Relaxed point defects in Mg2PtO4 (Cm)

Each is one defect in a periodic cell, named by the atoms that it adds and removes. Nearby atoms may have rearranged, and its site needn't be the most stable one. Unless it was free, the lattice is the bulk crystal's, which may come from another functional.

Pt in place of one O atom (Mg24O47Pt13, charge +3, atomic moments summing to 1 μB), loosely relaxed in r2SCAN:
84
Lattice="10.4294 0 -0.0047 -3.4859 0 9.8558 5.2147 -9.0953 -0.0024" pbc="T T T"
Pt 10.503 -6.067 0
Pt 5.288 -3.03 0.003
Mg 6.912 -0.001 0.489
Mg 6.928 -6.039 0.553
Mg 1.713 -3.057 0.555
O 5.982 -7.685 1.245
O 0.767 -1.411 1.247
O 11.227 -7.479 1.301
O 8.856 -6.059 1.3
O 11.227 -4.679 1.3
O 6.012 -4.417 1.303
O 3.641 -3.037 1.303
O 6.012 -1.617 1.304
O 8.816 0 1.304
O 3.514 -6.057 1.416
O 8.729 -3.039 1.413
O 3.467 0 1.425
Pt 4.346 -7.576 2.475
Pt 9.517 -7.575 2.484
Pt 4.344 -4.551 2.501
Pt 9.559 -4.545 2.499
Pt 4.302 -1.521 2.486
Pt 9.561 -1.52 2.473
Mg 1.716 0 2.526
Mg 12.194 -6.091 2.553
Mg 6.979 -3.004 2.555
O -0.062 0 3.526
O 7.867 -7.675 3.635
O 5.064 -6.068 3.605
O 10.372 -6.082 3.554
O 2.688 -4.654 3.632
O 7.903 -4.442 3.629
O 5.157 -3.014 3.557
O 10.279 -3.028 3.603
O 2.652 -1.421 3.638
O 4.967 0 3.579
O 13.203 -7.599 3.756
O 7.989 -1.497 3.758
Mg 6.73 0 4.275
Mg 6.998 -6.053 4.366
Mg 1.783 -3.043 4.368
Mg 3.439 0 4.909
Mg 3.424 -5.986 4.994
Mg 8.639 -3.11 4.991
Mg -1.342 0 5.062
Mg 10.518 -6.065 5.631
Mg 5.303 -3.03 5.634
O 9.533 -7.744 6.137
O 4.318 -1.352 6.14
O 4.468 -7.51 6.206
O 1.899 -6.084 6.22
O 4.386 -4.67 6.223
O 9.601 -4.426 6.221
O 7.114 -3.011 6.218
O -0.746 -1.586 6.208
O 7.075 0 6.204
O 7.001 -6.109 6.319
O 1.786 -2.987 6.322
Pt 0.534 -0.001 6.867
Mg 2.652 -4.605 7.348
Mg 7.867 -4.491 7.345
Pt 5.26 0 7.301
Mg 2.613 -7.525 7.391
Mg 8.042 -7.42 7.438
Pt 5.265 -6.048 7.376
Pt 0.05 -3.048 7.378
Mg 2.827 -1.676 7.441
Mg 7.828 -1.571 7.388
O 3.532 -0.001 8.371
O 3.559 -6.076 8.493
O 8.774 -3.021 8.491
O 11.35 -7.731 8.582
O 6.196 -7.49 8.579
O 6.185 -4.716 8.608
O 0.971 -4.38 8.611
O 0.981 -1.606 8.582
O 6.135 -1.365 8.585
O -1.918 -0.001 8.618
O 8.617 -6 8.683
O 3.402 -3.096 8.685
Mg 10.475 -6.037 9.238
Mg 5.26 -3.059 9.24
Mg -0.109 -0.001 9.328
Pt -3.474 0 9.832

Pt in place of one O atom (Mg24O47Pt13, charge -1, atomic moments summing to 0.9 μB), loosely relaxed in r2SCAN:
84
Lattice="10.4294 0 -0.0047 -3.4859 0 9.8558 5.2147 -9.0953 -0.0024" pbc="T T T"
Pt 10.459 -6.119 0.003
Mg 12.081 -9.066 0.493
Mg 6.968 -6.073 0.479
Mg 1.608 -3.164 0.641
O 3.506 -2.665 1.02
O 6.058 -4.416 1.228
O 6.037 -1.63 1.222
O 0.856 -1.368 1.237
O 8.846 -0.014 1.243
O 8.716 -9.05 1.349
O 6.034 -7.685 1.272
O 11.269 -7.452 1.329
O 3.562 -6.083 1.373
O 8.857 -6.032 1.378
O 11.263 -4.652 1.433
O 8.779 -3.037 1.373
Pt 4.354 -1.472 2.437
Mg 6.973 -9.049 2.549
Pt 4.358 -7.589 2.485
Pt 9.58 -7.574 2.514
Mg 12.23 -6.046 2.533
Pt 4.398 -4.537 2.464
Pt 9.566 -4.538 2.534
Mg 6.979 -3.038 2.481
Pt 9.579 -1.508 2.467
O 5.191 -2.97 3.503
O 7.929 -7.655 3.638
O 13.135 -7.49 3.603
O 10.377 -6.066 3.591
O 2.731 -4.613 3.595
O 7.88 -4.442 3.641
O 10.298 -2.99 3.622
O 7.926 -1.603 3.588
O 2.715 -1.392 3.592
O -0.048 -0.014 3.564
O 5.105 -0.006 3.618
O 5.128 -6.239 3.689
Mg 12.251 -9.078 4.336
Mg 1.835 -3.024 4.303
Mg 6.997 -6.071 4.381
Mg 3.432 -6.013 4.946
Mg 8.632 -9.076 4.98
Mg 8.6 -3.029 4.989
Mg 10.446 -6.037 5.639
Mg 5.272 -2.993 5.573
Mg 5.25 -9.051 5.701
O 1.827 -6.018 6.128
O 4.317 -4.579 6.093
O 7.077 -9.074 6.179
O 9.551 -7.691 6.194
O 4.256 -7.427 6.151
O 9.487 -4.416 6.212
O 1.696 -3.02 6.233
O 7.055 -3.024 6.237
O -0.898 -1.631 6.185
O 4.349 -1.36 6.178
O 12.165 -9.073 6.275
O 6.902 -6.087 6.319
Mg 2.617 -4.534 7.231
Pt 10.433 -9.075 7.342
Mg 7.818 -7.591 7.312
Mg 2.568 -7.48 7.255
Pt 5.126 -6.064 7.346
Mg 7.766 -4.548 7.317
Pt 0.011 -3.025 7.319
Mg 2.629 -1.465 7.281
Mg 7.799 -1.518 7.26
O 8.73 -9.072 8.447
O 3.374 -5.976 8.413
O 1.017 -1.698 8.504
O 3.429 -9.01 8.617
O 11.372 -7.707 8.585
O 8.542 -6.043 8.62
O 6.118 -4.739 8.636
O 0.936 -4.393 8.556
O 3.374 -3.045 8.567
O 8.793 -2.813 8.589
O 6.179 -1.346 8.591
Pt 5.383 -7.835 9.044
Mg 10.419 -6.05 9.197
Mg 5.218 -3.039 9.162
Mg -0.564 -1.188 9.511
Pt 1.795 -9.055 9.822
Pt 1.803 -3.036 9.778

Pt in place of one O atom (Mg24O47Pt13, charge -3, atomic moments summing to 0.9 μB), loosely relaxed in r2SCAN:
84
Lattice="10.4294 0 -0.0047 -3.4859 0 9.8558 5.2147 -9.0953 -0.0024" pbc="T T T"
Pt 10.465 -6.055 0.005
Mg 12.069 -9.04 0.51
Mg 6.95 -6.033 0.498
Mg 1.635 -3.132 0.613
O 3.467 -2.546 0.908
O 8.805 -5.815 1.223
O 6.008 -4.397 1.198
O 6.024 -1.622 1.205
O 0.839 -1.36 1.233
O 8.823 -0.023 1.217
O 8.719 -9.06 1.349
O 6.035 -7.684 1.283
O 11.283 -7.405 1.305
O 8.738 -3.013 1.346
O 3.559 -6.115 1.394
O 11.28 -4.597 1.436
Pt 4.349 -1.498 2.431
Pt 4.369 -7.608 2.524
Pt 9.621 -7.584 2.532
Mg 12.228 -6.045 2.55
Pt 4.379 -4.568 2.455
Pt 9.556 -4.499 2.507
Mg 6.946 -3.053 2.468
Pt 9.575 -1.521 2.457
Mg 7.004 -9.037 2.558
O 5.173 -3.007 3.489
O 13.128 -7.528 3.624
O 10.383 -5.996 3.581
O 2.733 -4.66 3.632
O 7.869 -4.452 3.62
O 10.305 -2.981 3.643
O 7.929 -1.627 3.578
O 2.705 -1.425 3.589
O -0.029 -0.064 3.566
O 7.97 -7.679 3.664
O 5.167 -0.256 3.761
O 5.205 -6.559 3.936
Mg 1.839 -3.06 4.281
Mg 7.023 -6.111 4.38
Mg 7.031 -0.031 4.35
Mg 3.479 -6.05 4.952
Mg 8.605 -3.031 4.962
Mg 3.461 -0.008 4.966
Mg 5.268 -2.991 5.537
Mg 10.458 -6.034 5.605
Mg 5.275 -9 5.655
O 1.83 -6.022 6.138
O 4.308 -4.565 6.093
O 7.099 -9.064 6.172
O 9.565 -7.691 6.196
O 9.483 -4.417 6.186
O 1.694 -3.019 6.217
O 7.058 -3.007 6.205
O -0.897 -1.603 6.162
O 4.342 -1.387 6.235
O 12.162 -9.065 6.297
O 4.229 -7.461 6.259
O 6.916 -6.073 6.336
Mg 2.617 -4.531 7.223
Mg 7.832 -7.58 7.311
Mg 2.547 -7.471 7.289
Mg 7.778 -4.526 7.316
Pt -0.002 -3.015 7.29
Mg 2.621 -1.462 7.277
Mg 7.798 -1.51 7.251
Pt 10.43 -9.075 7.359
Pt 5.125 -6.037 7.354
O 3.369 -5.966 8.425
O 1 -1.679 8.448
O 8.718 -9.07 8.455
O 0.915 -4.383 8.535
O 8.767 -2.822 8.538
O 3.406 -9.004 8.632
O 11.359 -7.692 8.597
O 8.57 -6.044 8.621
O 6.142 -4.687 8.602
O 3.359 -3.05 8.558
O 6.173 -1.347 8.599
Pt 5.403 -7.817 9.084
Mg 10.422 -6.036 9.237
Mg 5.192 -3.037 9.166
Mg -0.539 -1.129 9.488
Pt 1.781 -9.049 9.833
Pt 1.77 -3.012 9.762

Pt in place of one O atom (Mg24O47Pt13, charge -5, atomic moments summing to 0.9 μB), loosely relaxed in r2SCAN:
84
Lattice="10.4294 0 -0.0047 -3.4859 0 9.8558 5.2147 -9.0953 -0.0024" pbc="T T T"
Pt 10.433 -6.044 0.009
Mg 12.062 -8.985 0.448
Mg 6.945 -6 0.486
Mg 1.573 -3.089 0.684
O 13.916 -8.546 0.861
O 3.45 -2.565 0.929
O 0.809 -1.285 1.145
O 6.013 -7.623 1.228
O 8.766 -5.778 1.171
O 6.051 -4.359 1.22
O 6.041 -1.587 1.21
O 8.689 -9.086 1.325
O 11.243 -7.392 1.295
O 3.576 -6.001 1.416
O 8.781 -3.079 1.38
O 11.29 -4.615 1.464
Pt 9.604 -1.551 2.433
Pt 4.351 -1.501 2.435
Mg 6.943 -9.063 2.521
Pt 4.345 -7.581 2.473
Pt 9.581 -7.608 2.491
Pt 4.446 -4.535 2.496
Mg 7.026 -3.04 2.505
Mg 12.236 -6.038 2.563
Pt 9.58 -4.565 2.578
O 5.232 -2.971 3.516
O -0.059 -0.048 3.504
O 7.931 -7.719 3.626
O 13.117 -7.533 3.605
O 10.387 -6.129 3.578
O 2.804 -4.668 3.645
O 7.979 -1.679 3.636
O 2.685 -1.46 3.574
O 7.873 -4.512 3.665
O 5.171 -0.255 3.76
O 5.211 -6.651 3.981
O 10.432 -3.573 4.063
Mg 1.845 -3.126 4.34
Mg 7.067 -0.077 4.3
Mg 7.006 -6.151 4.377
Mg 3.514 -6.062 4.941
Mg 3.448 -0.012 4.931
Mg 8.695 -3.081 4.982
Mg 5.264 -8.986 5.56
Mg 10.478 -5.946 5.573
Mg 5.303 -2.981 5.55
O 7.082 -9.055 6.132
O 9.554 -7.658 6.134
O 1.858 -5.995 6.111
O 4.316 -4.546 6.1
O 7.087 -3.008 6.226
O -0.87 -1.607 6.196
O 4.32 -1.395 6.212
O 12.162 -9.068 6.255
O 4.232 -7.472 6.269
O 6.909 -6.063 6.339
O 1.716 -3.005 6.294
O 9.454 -4.478 6.378
Mg 2.625 -4.526 7.242
Pt 10.414 -9.052 7.298
Mg 7.829 -7.571 7.279
Mg 2.548 -7.469 7.251
Mg 7.813 -1.495 7.254
Mg 2.599 -1.445 7.272
Pt 5.122 -6.037 7.351
Mg 7.752 -4.526 7.364
Pt -0.001 -3.021 7.351
O 8.688 -9.066 8.385
O 3.365 -5.97 8.414
O 11.367 -7.627 8.451
O 0.997 -1.654 8.487
O 3.421 -9.041 8.596
O 8.545 -6.082 8.636
O 6.118 -4.668 8.598
O 0.919 -4.396 8.591
O 3.375 -3.037 8.597
O 8.749 -2.828 8.585
O 6.137 -1.311 8.564
Pt 5.41 -7.837 9.052
Mg 5.205 -3.013 9.236
Mg 10.383 -6.098 9.279
Mg -0.588 -1.155 9.511
Pt 1.733 -8.959 9.764
Pt 1.779 -2.997 9.79

Pt in place of one Mg atom (Mg23O48Pt13, charge +2), loosely relaxed in r2SCAN:
84
Lattice="10.4294 0 -0.0047 -3.4859 0 9.8558 5.2147 -9.0953 -0.0024" pbc="T T T"
Mg 6.9 -6.051 0.511
Mg 1.685 -3.043 0.513
Mg 6.917 0 0.541
O 6.017 -7.693 1.269
O 11.207 -7.461 1.278
O 8.832 -6.072 1.306
O 11.222 -4.676 1.261
O 6.007 -4.419 1.264
O 3.617 -3.022 1.309
O 5.992 -1.634 1.28
O 0.802 -1.402 1.272
O 8.834 0 1.312
O 3.524 -6.064 1.385
O 8.738 -3.031 1.382
O 3.511 0 1.385
Pt 4.339 -7.571 2.484
Pt 9.554 -7.573 2.46
Mg 12.188 -6.055 2.514
Pt 4.339 -4.553 2.481
Pt 9.553 -4.541 2.479
Mg 6.973 -3.04 2.517
Pt 4.34 -1.522 2.463
Pt 9.553 -1.524 2.481
Mg 1.72 0 2.464
O 10.367 -6.068 3.542
O 5.152 -3.027 3.545
O -0.049 0 3.548
O 7.9 -7.697 3.65
O 13.119 -7.484 3.608
O 5.064 -6.059 3.59
O 2.688 -4.63 3.614
O 7.903 -4.464 3.612
O 10.279 -3.036 3.588
O 7.904 -1.61 3.61
O 5.061 0 3.609
O 2.685 -1.397 3.653
Mg 6.964 -6.014 4.381
Mg 1.749 -3.081 4.384
Mg 7.075 0 4.383
Pt 3.437 0.001 4.949
Mg 3.384 -6.067 4.996
Mg 8.599 -3.029 4.994
Mg 10.467 -6.022 5.607
Mg 5.252 -3.072 5.61
Mg 0.01 0 5.602
O 9.503 -7.744 6.183
O 4.34 -7.458 6.189
O 1.82 -6.077 6.205
O 4.322 -4.685 6.192
O 9.537 -4.41 6.19
O 7.035 -3.018 6.202
O -0.875 -1.637 6.191
O 4.288 -1.351 6.185
O 1.887 -0.001 6.176
O 6.942 -6.088 6.298
O 1.727 -3.008 6.3
O 6.911 0 6.302
Mg 2.61 -7.55 7.318
Mg 2.594 -4.587 7.315
Mg 7.809 -4.508 7.312
Mg 7.825 -1.545 7.316
Mg 7.803 -7.571 7.391
Pt 5.203 -6.068 7.355
Pt -0.012 -3.027 7.357
Mg 2.588 -1.523 7.393
Pt 5.213 0 7.397
O 3.496 -6.064 8.465
O 8.71 -3.031 8.462
O 3.481 0 8.479
O 11.336 -7.74 8.61
O 6.127 -7.445 8.607
O 8.543 -6.061 8.614
O 6.14 -4.707 8.607
O 0.925 -4.388 8.61
O 3.328 -3.034 8.616
O 0.912 -1.651 8.609
O 6.121 -1.355 8.612
O -1.909 0 8.609
Mg 10.406 -6.043 9.193
Mg 5.19 -3.053 9.195
Mg -0.059 0 9.194
Pt 6.976 -6.066 9.828
Pt 1.761 -3.029 9.831
Pt -3.451 0 9.842

Pt in place of one Mg atom (Mg23O48Pt13, charge +1, atomic moments summing to 0.9 μB), loosely relaxed in r2SCAN:
84
Lattice="10.4294 0 -0.0047 -3.4859 0 9.8558 5.2147 -9.0953 -0.0024" pbc="T T T"
Mg 6.914 -6.069 0.512
Mg 1.692 -3.068 0.494
Mg 6.895 -0.023 0.571
O 3.565 -3.255 1.144
O 6 -4.455 1.24
O 5.977 -1.675 1.243
O 6.033 -7.709 1.279
O 11.204 -7.45 1.288
O 8.823 -6.053 1.286
O 11.204 -4.676 1.257
O 0.816 -1.411 1.279
O 8.835 -0.003 1.309
O 8.747 -9.053 1.408
O 3.513 -6.111 1.375
O 8.723 -3.015 1.375
Pt 4.352 -7.582 2.49
Pt 9.567 -7.549 2.496
Mg 12.188 -6.056 2.513
Pt 4.329 -4.586 2.45
Pt 9.542 -4.523 2.469
Mg 6.941 -3.031 2.5
Pt 4.344 -1.524 2.471
Pt 9.554 -1.52 2.481
Mg 1.759 -0.005 2.482
O 10.372 -6.017 3.549
O 5.136 -3.079 3.524
O 13.137 -7.482 3.609
O 5.07 -6.071 3.609
O 2.686 -4.634 3.603
O 7.891 -4.444 3.601
O 10.277 -3.03 3.589
O 7.895 -1.591 3.602
O -0.032 -0.008 3.556
O 7.897 -7.656 3.669
O 2.695 -1.372 3.694
O 10.342 -8.868 3.765
Mg 12.271 -9.066 4.398
Mg 6.956 -5.995 4.379
Mg 1.771 -3.058 4.361
Pt 8.668 -9.054 4.968
Mg 3.392 -6.063 4.986
Mg 8.585 -3.02 4.979
Mg 10.476 -6.021 5.606
Mg 5.239 -3.066 5.576
Mg 0.012 -0.004 5.608
O 9.508 -7.709 6.241
O 4.336 -7.461 6.192
O 1.831 -6.081 6.196
O 4.326 -4.686 6.186
O 9.523 -4.412 6.168
O 7.02 -3.017 6.187
O -0.89 -1.637 6.182
O 4.298 -1.337 6.201
O 1.874 -0.01 6.198
O 12.138 -9.093 6.33
O 6.938 -6.09 6.298
O 1.723 -3.011 6.286
Mg 2.616 -7.547 7.325
Mg 2.6 -4.583 7.306
Mg 7.8 -4.509 7.3
Pt -0.022 -3.035 7.337
Mg 7.823 -1.549 7.314
Pt 10.433 -9.087 7.418
Mg 7.798 -7.575 7.403
Pt 5.2 -6.07 7.353
Mg 2.59 -1.528 7.398
O 8.692 -3.036 8.436
O 8.699 -9.092 8.5
O 3.493 -6.064 8.461
O 11.352 -7.739 8.624
O 6.123 -7.447 8.607
O 8.537 -6.062 8.615
O 6.137 -4.706 8.602
O 0.924 -4.418 8.554
O 3.339 -3.022 8.601
O 0.904 -1.67 8.599
O 6.134 -1.357 8.616
O -1.889 -0.005 8.63
Mg 10.398 -6.043 9.197
Mg 5.185 -3.047 9.189
Mg -0.037 -0.012 9.235
Pt 6.967 -6.064 9.827
Pt 1.743 -3.072 9.806
Pt -3.438 -0.007 9.854
